Orthorhombic KAuH2 from first principles

KAuH2 was derived from KCuH2 (C2/m; itself a constructed crystal) by replacing Cu by Au.

How was it computed?
Our DFT code relaxed the cell in PBEsol, with our DFT code's soft PAW datasets, plane waves to 420 eV, Gaussian smearing of 0.02 eV. A copy was also relaxed with the hybrid HSE06 (our DFT code) and the machine-learned potential PET-OMAD-S.

Computing times, on virtual CPUs of a shared AMD EPYC server
Method | k-points | One run
PBEsol (our DFT code) | 7×7×6 | 51 s on 1 CPU
r2SCAN (our DFT code) | 7×7×6 | 42 s on 1 CPU
MS1 (VASP) | 7×7×6 | not given
HSE06 (our DFT code) | 4×4×3 | 48 s on 1 CPU
M06 (VASP) | 4×4×3 | not given
PET-OMAD-S | n/a | under 1 s on 1 CPU
One run is the wall time to compute the 8-atom cell from scratch, at fixed geometry with those k-points, plus any analysis of its bands, orbitals and charges, which differs between methods. Semilocal runs correct the energies, forces and stresses of HSE06 (our DFT code) for a coarse k-mesh, and a single run's time leaves them out.

A machine-learned potential finds that this structure, once disturbed, distorts and gains at least 140 meV per atom. The HSE06 k-mesh is coarse, which can put its gap about 0.05 eV off.

Where are the atoms?
The crystal is orthorhombic (Immm). Its primitive cell in extended XYZ format, in Å:
8
Lattice="-2.8438 -2.6189 -4.9652 -2.8438 2.6189 -4.9652 5.7162 0 0.0165" pbc="T T T"
H 0.004 0 -1.345
H 0.025 0 -8.569
H -1.503 0 -4.961
H 1.532 0 -4.953
K 2.863 0 -1.778
K -2.835 0 -8.136
Au -2.844 -1.308 -4.965
Au -2.844 1.308 -4.965

What does the calculation predict?
Property | Method and value
Band gap (eV) | PBEsol gives 0.68, HSE06 gives 1.43
Formation energy (eV/atom) | PBEsol gives −0.133, HSE06 gives −0.110, PET-OMAD-S gives −0.132
Volume per atom (Å³) | PBEsol gives 18.55, HSE06 gives 19.30, PET-OMAD-S gives 18.49
Harmonic-mean electron mass (m_e) | PBEsol gives 0.341, HSE06 gives 0.353

In PBEsol the gap is indirect; the valence edge is mainly H s and Au d. M06 typically makes a semiconductor's gap 0.5 eV too wide. The hybrid M06 in the program VASP disagrees on the band gap, giving 2.36 eV.

What is known of its stability?
At 0 K, PBEsol finds it unstable, with imaginary vibration at the zone centre (down to 47i cm⁻¹).